Relaxed crystal structures

PbSe (Fm-3m), relaxed in vdW-DF3-opt2:
{"group": "Fm-3m", "cell": {"a": 6.153}, "sites": [["Pb", "4a", 0, 0, 0], ["Se", "4b", 0.5, 0.5, 0.5]]}

PbO (Pbcm), relaxed in vdW-DF3-opt2:
{"group": "Pbcm", "cell": {"a": 5.949, "b": 5.528, "c": 4.779}, "sites": [["Pb", "4d", 0.2298, 0.9901, 0.25], ["O", "4d", 0.8621, 0.0889, 0.25]]}

Pb2TiO4 (P42/mbc), relaxed in vdW-DF3-opt2:
{"group": "P4_2/mbc", "cell": {"a": 8.682, "c": 6.045}, "sites": [["Ti", "4d", 0, 0.5, 0.25], ["Pb", "8h", 0.1444, 0.1558, 0], ["O", "8g", 0.6596, 0.1596, 0.25], ["O", "8h", 0.0921, 0.6192, 0]]}

PbIF (P4/nmm), relaxed in vdW-DF3-opt2:
{"group": "P4/nmm", "origin": 2, "cell": {"a": 4.215, "c": 8.914}, "sites": [["F", "2a", 0.75, 0.25, 0], ["Pb", "2c", 0.25, 0.25, 0.1634], ["I", "2c", 0.25, 0.25, 0.6613]]}

Pb2OIF (Cmme), relaxed in vdW-DF3-opt2:
{"group": "Cmme", "cell": {"a": 13.42, "b": 5.941, "c": 5.951}, "sites": [["O", "4a", 0.25, 0, 0], ["F", "4b", 0.25, 0, 0.5], ["Pb", "8n", 0.1561, 0.25, 0.2206], ["I", "4g", 0, 0.25, 0.7555]]}

RbPb2I5 (I4/mcm), relaxed in vdW-DF3-opt2:
{"group": "I4/mcm", "cell": {"a": 8.94, "c": 15.286}, "sites": [["Rb", "4a", 0, 0, 0.25], ["Pb", "8h", 0.1608, 0.6608, 0], ["I", "4c", 0, 0, 0], ["I", "16l", 0.1538, 0.6538, 0.3603]]}

RbPb2IBr4 (I4/mcm), relaxed in vdW-DF3-opt2:
{"group": "I4/mcm", "cell": {"a": 8.614, "c": 14.431}, "sites": [["Rb", "4a", 0, 0, 0.25], ["Pb", "8h", 0.1602, 0.6602, 0], ["I", "4c", 0, 0, 0], ["Br", "16l", 0.1537, 0.6537, 0.3635]]}

RbPb2I2Br3 (I-42m), relaxed in vdW-DF3-opt2:
{"group": "I-42m", "cell": {"a": 8.593, "c": 14.964}, "sites": [["Rb", "4c", 0, 0.5, 0], ["Br", "4d", 0, 0.5, 0.25], ["Pb", "8i", 0.3377, 0.3377, 0.2513], ["I", "8i", 0.1571, 0.1571, 0.1045], ["Br", "8i", 0.1519, 0.1519, 0.3792]]}

RbPb2I4Br (I4/mcm), relaxed in vdW-DF3-opt2:
{"group": "I4/mcm", "cell": {"a": 8.749, "c": 15.358}, "sites": [["Rb", "4a", 0, 0, 0.25], ["Pb", "8h", 0.1612, 0.6612, 0], ["Br", "4c", 0, 0, 0], ["I", "16l", 0.1548, 0.6548, 0.3604]]}

RbPb2I4Br (P21/c), relaxed in vdW-DF3-opt2:
{"group": "P2_1/c", "cell": {"a": 9.801, "b": 8.886, "c": 13.776, "beta": 89.46}, "sites": [["Rb", "4e", 0.5054, 0.0613, 0.1653], ["Pb", "4e", 0.0014, 0.0376, 0.1836], ["Pb", "4e", 0.237, 0.4381, 0.997], ["Br", "4e", 0.9598, 0.1581, 0.4032], ["I", "4e", 0.2103, 0.0395, 0.9989], ["I", "4e", 0.5396, 0.1819, 0.4238], ["I", "4e", 0.2316, 0.3165, 0.2228], ["I", "4e", 0.7811, 0.34, 0.1901]]}

RbPb2I4Br (C2/m), relaxed in vdW-DF3-opt2:
{"group": "C2/m", "cell": {"a": 12.528, "b": 12.528, "c": 9.885, "beta": 130.06}, "sites": [["Rb", "4h", 0, 0.269, 0.5], ["Pb", "4i", 0.3341, 0, -0.0042], ["Pb", "4g", 0, 0.1584, 0], ["Br", "4i", 0.2886, 0, 0.2596], ["I", "4i", 0.005, 0, 0.7137], ["I", "8j", 0.1438, 0.3462, 0.2808], ["I", "4e", 0.25, 0.25, 0]]}
